Relaxed surfaces of RuIrZn6 (P-3m1)

Miller indices refer to the conventional cell with roughly a = 5.4 Å, c = 8.7 Å. A slab's termination, or an adsorbate's site, needn't be the most stable one. Unless it was free, the lattice is the bulk crystal's, which may come from another functional.

A (0001) slab (4 Ir, 4 Ru and 24 Zn atoms), relaxed in r2SCAN:
32
Lattice="5.3589 0 0 -2.6795 4.6409 0 0 0 29.684" pbc="T T F"
Zn 1.323 0.764 7.113
Zn 4.036 0.764 7.113
Zn 2.679 3.114 7.113
Ir 0 3.094 7.39
Ru 2.679 1.547 9.286
Zn 0 1.564 9.439
Zn -1.325 3.859 9.439
Zn 1.325 3.859 9.439
Zn 1.359 0.785 11.528
Zn 4 0.785 11.528
Zn 2.679 3.072 11.528
Ru 0 3.094 11.632
Ir 2.679 1.547 13.617
Zn 0 1.581 13.796
Zn -1.31 3.85 13.796
Zn 1.31 3.85 13.796
Zn 1.369 0.791 15.888
Zn 3.99 0.791 15.888
Zn 2.679 3.06 15.888
Ir 0 3.094 16.066
Ru 2.679 1.547 18.052
Zn 0 1.569 18.156
Zn -1.32 3.856 18.156
Zn 1.32 3.856 18.156
Zn 1.355 0.782 20.245
Zn 4.004 0.782 20.245
Zn 2.679 3.077 20.245
Ru 0 3.094 20.398
Ir 2.679 1.547 22.294
Zn 0 1.527 22.571
Zn -1.357 3.877 22.571
Zn 1.357 3.877 22.571

A (10-10) slab (6 Ir, 6 Ru and 36 Zn atoms), relaxed in r2SCAN:
48
Lattice="5.3589 0 0 0 8.6978 0 0 0 26.7862" pbc="T T F"
Zn 1.434 3.261 7.285
Zn 3.925 3.261 7.285
Zn 1.419 7.63 7.257
Zn 3.94 7.63 7.257
Zn 0 1.087 7.763
Zn 0 5.434 7.843
Ir 2.679 5.469 8.009
Ru 2.679 1.073 8.078
Ir 0 3.176 9.505
Ru 0 7.643 9.499
Zn 2.679 3.275 9.574
Zn 2.679 7.59 9.565
Zn 1.277 5.412 10.245
Zn 4.082 5.412 10.245
Zn 1.303 1.076 10.284
Zn 4.056 1.076 10.284
Zn 1.321 7.612 11.84
Zn 4.038 7.612 11.84
Zn 1.295 3.276 11.869
Zn 4.064 3.276 11.869
Ru 0 1.053 12.638
Zn 2.679 1.089 12.63
Zn 2.679 5.417 12.644
Ir 0 5.505 12.617
Zn 0 3.281 14.142
Ru 2.679 7.645 14.149
Ir 2.679 3.193 14.17
Zn 0 7.609 14.156
Zn 1.358 1.086 14.947
Zn 4.001 1.086 14.947
Zn 1.385 5.422 14.917
Zn 3.974 5.422 14.917
Zn 1.403 3.286 16.542
Zn 3.956 3.286 16.542
Zn 1.376 7.622 16.502
Zn 3.983 7.622 16.502
Zn 0 1.108 17.221
Zn 0 5.422 17.212
Ru 2.679 1.055 17.288
Ir 2.679 5.521 17.281
Ru 0 7.625 18.709
Ir 0 3.229 18.777
Zn 2.679 3.264 18.943
Zn 2.679 7.61 19.024
Zn 1.261 1.068 19.529
Zn 4.098 1.068 19.529
Zn 1.245 5.437 19.501
Zn 4.114 5.437 19.501

A (11-20) slab (8 Ir, 8 Ru and 48 Zn atoms), relaxed in r2SCAN:
64
Lattice="8.6978 0 0 0 9.2819 0 0 0 25.1212" pbc="T T F"
Zn 1.079 3.945 7.362
Zn 5.441 3.919 7.398
Zn 7.619 5.337 7.362
Zn 3.256 5.363 7.398
Zn 1.079 1.68 8.459
Zn 5.428 1.695 8.485
Zn 3.27 7.587 8.485
Zn 7.619 7.602 8.459
Ir 3.231 3.12 8.667
Ru 7.629 3.146 8.721
Ru 1.068 6.136 8.721
Ir 5.467 6.162 8.667
Zn 3.266 0.774 9.736
Zn 7.617 0.758 9.667
Zn 1.081 8.524 9.667
Zn 5.432 8.508 9.736
Zn 1.096 3.866 10.008
Zn 5.425 3.877 9.998
Zn 3.273 5.405 9.998
Zn 7.601 5.416 10.008
Ru 1.051 1.517 11.134
Ir 5.516 1.536 11.141
Ir 3.182 7.745 11.141
Ru 7.646 7.765 11.134
Zn 3.276 3.018 11.302
Zn 7.621 3.066 11.322
Zn 1.077 6.216 11.322
Zn 5.422 6.264 11.302
Zn 3.285 0.78 12.423
Zn 5.413 8.502 12.423
Zn 7.61 0.783 12.45
Zn 1.088 8.498 12.45
Zn 1.088 3.858 12.671
Zn 5.413 3.861 12.698
Zn 3.285 5.421 12.698
Zn 7.61 5.424 12.671
Zn 1.077 1.575 13.799
Zn 5.422 1.623 13.819
Zn 3.276 7.659 13.819
Zn 7.621 7.707 13.799
Ir 3.182 3.105 13.98
Ru 7.646 3.124 13.988
Ru 1.051 6.158 13.988
Ir 5.516 6.177 13.98
Zn 3.273 0.764 15.123
Zn 7.601 0.775 15.114
Zn 1.096 8.507 15.114
Zn 5.425 8.518 15.123
Zn 5.432 3.867 15.385
Zn 3.266 5.415 15.385
Zn 1.081 3.883 15.454
Zn 7.617 5.399 15.454
Ru 1.068 1.495 16.4
Ru 7.629 7.787 16.4
Ir 5.467 1.521 16.454
Ir 3.231 7.761 16.454
Zn 3.27 2.946 16.636
Zn 5.428 6.336 16.636
Zn 7.619 2.961 16.662
Zn 1.079 6.321 16.662
Zn 3.256 0.722 17.723
Zn 5.441 8.56 17.723
Zn 7.619 0.696 17.759
Zn 1.079 8.585 17.759

A (20-21) slab (10 Ir, 10 Ru and 60 Zn atoms), relaxed in r2SCAN with the first 32 atoms held:
80
Lattice="5.3589 0 0 2.6795 18.004 0 0 0 25.787" pbc="T T F"
Zn 1.307 4.24 10.712
Zn 4.052 4.24 10.712
Zn 5.359 13.227 10.767
Ir 2.679 13.336 10.757
Ir 5.359 10.679 11.649
Zn 2.679 10.788 11.639
Zn 1.307 1.772 11.694
Zn 4.052 1.772 11.694
Zn 1.331 8.452 11.851
Zn 4.028 8.452 11.851
Ru 2.679 17.438 11.851
Zn 5.359 17.451 11.865
Zn 1.331 5.963 12.798
Zn 4.028 5.963 12.798
Zn 2.679 14.968 12.784
Ru 5.359 14.981 12.797
Zn 2.679 3.627 13.009
Ir 5.359 3.736 12.999
Zn 4.052 12.643 12.954
Zn 6.666 12.643 12.954
Ir 2.679 1.079 13.891
Zn 5.359 1.188 13.881
Zn 4.052 10.175 13.936
Zn 6.666 10.175 13.936
Ru 5.359 7.837 14.093
Zn 2.679 7.851 14.107
Zn 4.028 16.856 14.093
Zn 6.69 16.856 14.093
Ru 2.679 5.381 15.039
Zn 5.359 5.368 15.026
Zn 4.028 14.366 15.04
Zn 6.69 14.366 15.04
Zn 5.359 0.541 7.319
Zn 1.428 2.949 7.32
Zn 3.932 2.95 7.32
Ru 2.681 0.681 7.61
Zn 5.358 16.163 7.972
Zn 5.36 4.898 8.417
Zn 1.415 7.169 8.383
Zn 3.946 7.169 8.382
Ir 2.68 4.903 8.547
Zn 4.013 13.967 8.506
Zn 6.703 13.966 8.505
Ru 2.678 16.187 8.455
Ir 5.358 2.29 9.42
Zn 5.36 9.114 9.439
Zn 3.969 11.337 9.431
Zn 6.75 11.336 9.43
Zn 2.679 2.377 9.521
Zn 1.325 0.041 9.643
Zn 4.033 0.041 9.643
Ru 2.68 9.032 9.696
Zn 2.681 6.535 10.593
Ru 5.36 6.599 10.555
Zn 4.016 15.582 10.586
Zn 6.702 15.582 10.587
Zn 1.376 3.032 15.175
Zn 3.984 3.033 15.174
Zn 2.679 12.055 15.17
Ir 5.359 12.135 15.254
Zn 3.975 0.551 16.15
Ir 2.678 9.524 16.104
Zn 1.383 0.551 16.152
Zn 5.358 9.535 16.262
Ru 5.359 16.197 16.307
Zn 2.68 16.263 16.266
Zn 1.376 7.28 16.351
Zn 3.982 7.281 16.351
Ru 2.678 13.792 17.184
Zn 1.334 4.633 17.252
Zn 4.026 4.636 17.252
Ir 2.681 2.45 17.356
Zn 3.922 11.48 17.374
Zn 6.793 11.479 17.375
Zn 5.357 13.713 17.47
Zn 5.359 2.435 17.878
Ir 2.677 17.914 18.193
Zn 2.678 0.096 18.461
Zn 3.949 15.692 18.487
Zn 6.766 15.691 18.488
